Relaxed structures: I4/mmm Sr2ZnN2(001) on P-4m2 AlInAs2(001) [zincblende (100)]

5 cells of Sr2ZnN2(001) on 4 of AlInAs2(001), with [120] along [010]; the film is strained by −3.6% and −3.6% in the plane and +1.9% along its normal. The learned potential PET-MAD placed the film on the substrate, for up to three pairs of terminations. DFT then relaxed up to 6 Å on each side of the interface, with the rest of the substrate held and the rest of the film rigid, and the same atoms of each slab alone.

The interface (16 Al, 32 As, 16 In, 40 N, 40 Sr and 20 Zn atoms), relaxed in r2SCAN+rVV10:
164
Lattice="0 8.2796 0 -8.2796 0 0 0 0 61.44" pbc="T T F"
In -0.003 0.006 6.84
In -4.143 4.146 6.84
As -4.138 1.679 7.04
As 0 2.473 7.04
As -8.277 5.818 7.04
As -4.14 6.612 7.04
Al -6.209 2.067 8.467
Al -2.072 2.068 8.469
Al -6.212 6.207 8.469
Al -2.069 6.206 8.467
As -6.192 4.136 9.841
As -2.086 4.137 9.842
As -6.225 8.277 9.842
As -2.053 8.275 9.841
In -4.14 0 11.439
In 0 0 11.439
In -4.14 4.14 11.439
In 0 4.14 11.439
As -4.14 2.07 13.04
As 0 2.07 13.04
As -4.14 6.21 13.04
As 0 6.21 13.04
Al -6.21 2.07 14.388
Al -2.07 2.07 14.388
Al -6.21 6.21 14.388
Al -2.07 6.21 14.388
As -6.21 0 15.736
As -2.07 0 15.736
As -6.21 4.14 15.736
As -2.07 4.14 15.736
In -4.14 0 17.337
In 0 0 17.337
In -4.14 4.14 17.337
In 0 4.14 17.337
As -4.14 2.07 18.938
As 0 2.07 18.938
As -4.14 6.21 18.938
As 0 6.21 18.938
Al -6.21 2.07 20.286
Al -2.07 2.07 20.286
Al -6.21 6.21 20.286
Al -2.07 6.21 20.286
As -6.21 0 21.634
As -2.07 0 21.634
As -6.21 4.14 21.634
As -2.07 4.14 21.634
In -4.14 0 23.235
In 0 0 23.235
In -4.14 4.14 23.235
In 0 4.14 23.235
As -4.125 2.052 24.789
As -4.155 6.228 24.789
As -8.259 2.096 24.893
As -0.02 6.183 24.893
Al -6.099 2.018 26.237
Al -2.139 2.011 26.223
Al -6.141 6.268 26.225
Al -2.18 6.261 26.234
In -0.002 4.14 27.275
As -6.509 0.007 27.62
As -2.492 4.118 27.647
As -5.791 4.161 27.649
As -1.764 8.271 27.615
In -4.135 8.27 28.664
Sr -6.735 0.838 30.734
Sr -3.206 2.644 30.704
Sr -5.039 5.603 30.705
Sr -1.515 7.409 30.724
N -4.124 8.263 30.741
Sr -8.261 4.124 30.869
N -0.882 1.663 31.234
N -7.367 6.584 31.233
N -5.763 3.201 31.254
N -2.482 5.046 31.253
Zn -4.124 8.262 32.623
Zn -0.837 1.643 33.034
Zn -2.481 4.992 33.05
Zn -7.41 6.602 33.034
Zn -5.763 3.253 33.05
N -4.123 8.261 34.431
N -0.804 1.628 34.858
N -5.769 3.299 34.874
N -2.476 4.944 34.874
N -7.441 6.614 34.858
Sr -6.607 0.811 34.994
Sr -3.291 2.467 34.993
Sr -8.262 4.122 35.043
Sr -4.954 5.776 34.993
Sr -1.638 7.432 34.993
Sr -0.81 1.638 37.4
Sr -5.778 3.294 37.4
Sr -2.466 4.95 37.4
Sr -7.434 6.606 37.4
Sr -4.122 8.261 37.4
N -6.607 0.808 37.634
N -3.295 2.464 37.634
N -8.263 4.12 37.634
N -4.951 5.776 37.634
N -1.639 7.432 37.634
Zn -6.606 0.81 39.46
Zn -3.295 2.466 39.46
Zn -8.262 4.122 39.46
Zn -4.95 5.778 39.46
Zn -1.639 7.434 39.46
N -6.605 0.809 41.287
N -3.293 2.465 41.287
N -8.261 4.121 41.287
N -4.949 5.777 41.287
N -1.637 7.433 41.287
Sr -0.809 1.638 41.519
Sr -5.777 3.294 41.519
Sr -2.465 4.95 41.519
Sr -7.433 6.606 41.519
Sr -4.121 8.262 41.519
Sr -6.606 0.81 43.913
Sr -3.294 2.466 43.913
Sr -8.262 4.122 43.913
Sr -4.95 5.778 43.913
Sr -1.638 7.434 43.913
N -0.812 1.636 44.147
N -5.779 3.292 44.147
N -2.467 4.948 44.147
N -7.435 6.604 44.147
N -4.123 8.26 44.147
Zn -0.811 1.638 45.973
Zn -5.779 3.294 45.973
Zn -2.467 4.95 45.973
Zn -7.434 6.606 45.973
Zn -4.123 8.261 45.973
N -0.809 1.637 47.799
N -5.777 3.293 47.799
N -2.465 4.949 47.799
N -7.433 6.605 47.799
N -4.121 8.261 47.799
Sr -6.605 0.81 48.031
Sr -3.293 2.466 48.031
Sr -8.261 4.122 48.031
Sr -4.949 5.778 48.031
Sr -1.637 7.434 48.031
Sr -0.815 1.637 50.42
Sr -5.783 3.293 50.42
Sr -2.471 4.949 50.42
Sr -7.439 6.605 50.42
Sr -4.127 8.261 50.42
N -6.611 0.807 50.631
N -3.299 2.463 50.631
N -8.267 4.119 50.631
N -4.955 5.775 50.631
N -1.643 7.431 50.631
Zn -6.607 0.809 52.455
Zn -3.295 2.465 52.455
Zn -8.263 4.121 52.455
Zn -4.951 5.776 52.455
Zn -1.639 7.433 52.455
N -6.603 0.806 54.273
N -3.291 2.462 54.273
N -8.259 4.118 54.273
N -4.947 5.774 54.273
N -1.635 7.43 54.273
Sr -0.805 1.637 54.63
Sr -5.773 3.292 54.63
Sr -2.461 4.948 54.63
Sr -7.429 6.604 54.63
Sr -4.117 8.26 54.63

The strained slab of I4/mmm Sr2ZnN2(001) alone (40 N, 40 Sr and 20 Zn atoms), relaxed in r2SCAN+rVV10:
100
Lattice="0 8.2796 0 -8.2796 0 0 0 0 38.4" pbc="T T F"
Sr -6.603 0.808 7.342
Sr -3.291 2.464 7.342
Sr -8.259 4.12 7.342
Sr -4.947 5.776 7.342
Sr -1.635 7.432 7.341
N -0.808 1.636 7.635
N -5.776 3.292 7.635
N -2.464 4.948 7.635
N -7.432 6.604 7.635
N -4.12 8.259 7.635
Zn -0.808 1.636 9.457
Zn -5.775 3.292 9.457
Zn -2.464 4.948 9.457
Zn -7.431 6.604 9.457
Zn -4.12 8.26 9.457
N -0.808 1.636 11.279
N -5.775 3.292 11.28
N -2.463 4.948 11.279
N -7.431 6.604 11.279
N -4.119 8.26 11.279
Sr -6.603 0.808 11.511
Sr -3.291 2.464 11.511
Sr -8.259 4.12 11.511
Sr -4.947 5.776 11.511
Sr -1.635 7.432 11.511
Sr -0.807 1.637 13.881
Sr -5.775 3.293 13.881
Sr -2.463 4.949 13.881
Sr -7.431 6.604 13.881
Sr -4.119 8.26 13.881
N -6.604 0.807 14.115
N -3.292 2.463 14.115
N -8.26 4.119 14.115
N -4.948 5.775 14.115
N -1.636 7.431 14.115
Zn -6.603 0.809 15.941
Zn -3.291 2.465 15.941
Zn -8.259 4.121 15.941
Zn -4.947 5.776 15.941
Zn -1.635 7.432 15.941
N -6.602 0.808 17.768
N -3.29 2.464 17.768
N -8.258 4.12 17.768
N -4.946 5.776 17.768
N -1.634 7.432 17.768
Sr -0.806 1.637 18
Sr -5.774 3.293 18
Sr -2.462 4.949 18
Sr -7.43 6.605 18
Sr -4.118 8.261 18
Sr -6.603 0.809 20.393
Sr -3.291 2.465 20.393
Sr -8.258 4.121 20.393
Sr -4.947 5.776 20.393
Sr -1.635 7.432 20.393
N -0.808 1.635 20.628
N -5.776 3.291 20.628
N -2.464 4.947 20.628
N -7.432 6.603 20.628
N -4.12 8.259 20.628
Zn -0.807 1.637 22.454
Zn -5.775 3.293 22.454
Zn -2.463 4.949 22.454
Zn -7.431 6.604 22.454
Zn -4.119 8.26 22.454
N -0.806 1.636 24.28
N -5.774 3.292 24.28
N -2.462 4.948 24.28
N -7.43 6.604 24.28
N -4.118 8.26 24.28
Sr -6.602 0.809 24.512
Sr -3.29 2.465 24.512
Sr -8.258 4.121 24.512
Sr -4.946 5.777 24.512
Sr -1.634 7.433 24.512
Sr -0.811 1.636 26.901
Sr -5.779 3.292 26.901
Sr -2.467 4.948 26.901
Sr -7.435 6.604 26.901
Sr -4.123 8.26 26.901
N -6.607 0.806 27.112
N -3.295 2.462 27.112
N -8.263 4.118 27.112
N -4.951 5.774 27.112
N -1.64 7.43 27.112
Zn -6.603 0.808 28.936
Zn -3.291 2.464 28.936
Zn -8.259 4.12 28.936
Zn -4.947 5.775 28.936
Zn -1.635 7.431 28.936
N -6.599 0.805 30.754
N -3.288 2.461 30.754
N -8.255 4.117 30.754
N -4.944 5.773 30.754
N -1.632 7.429 30.754
Sr -0.802 1.635 31.11
Sr -5.77 3.291 31.11
Sr -2.458 4.947 31.11
Sr -7.426 6.603 31.11
Sr -4.114 8.259 31.11
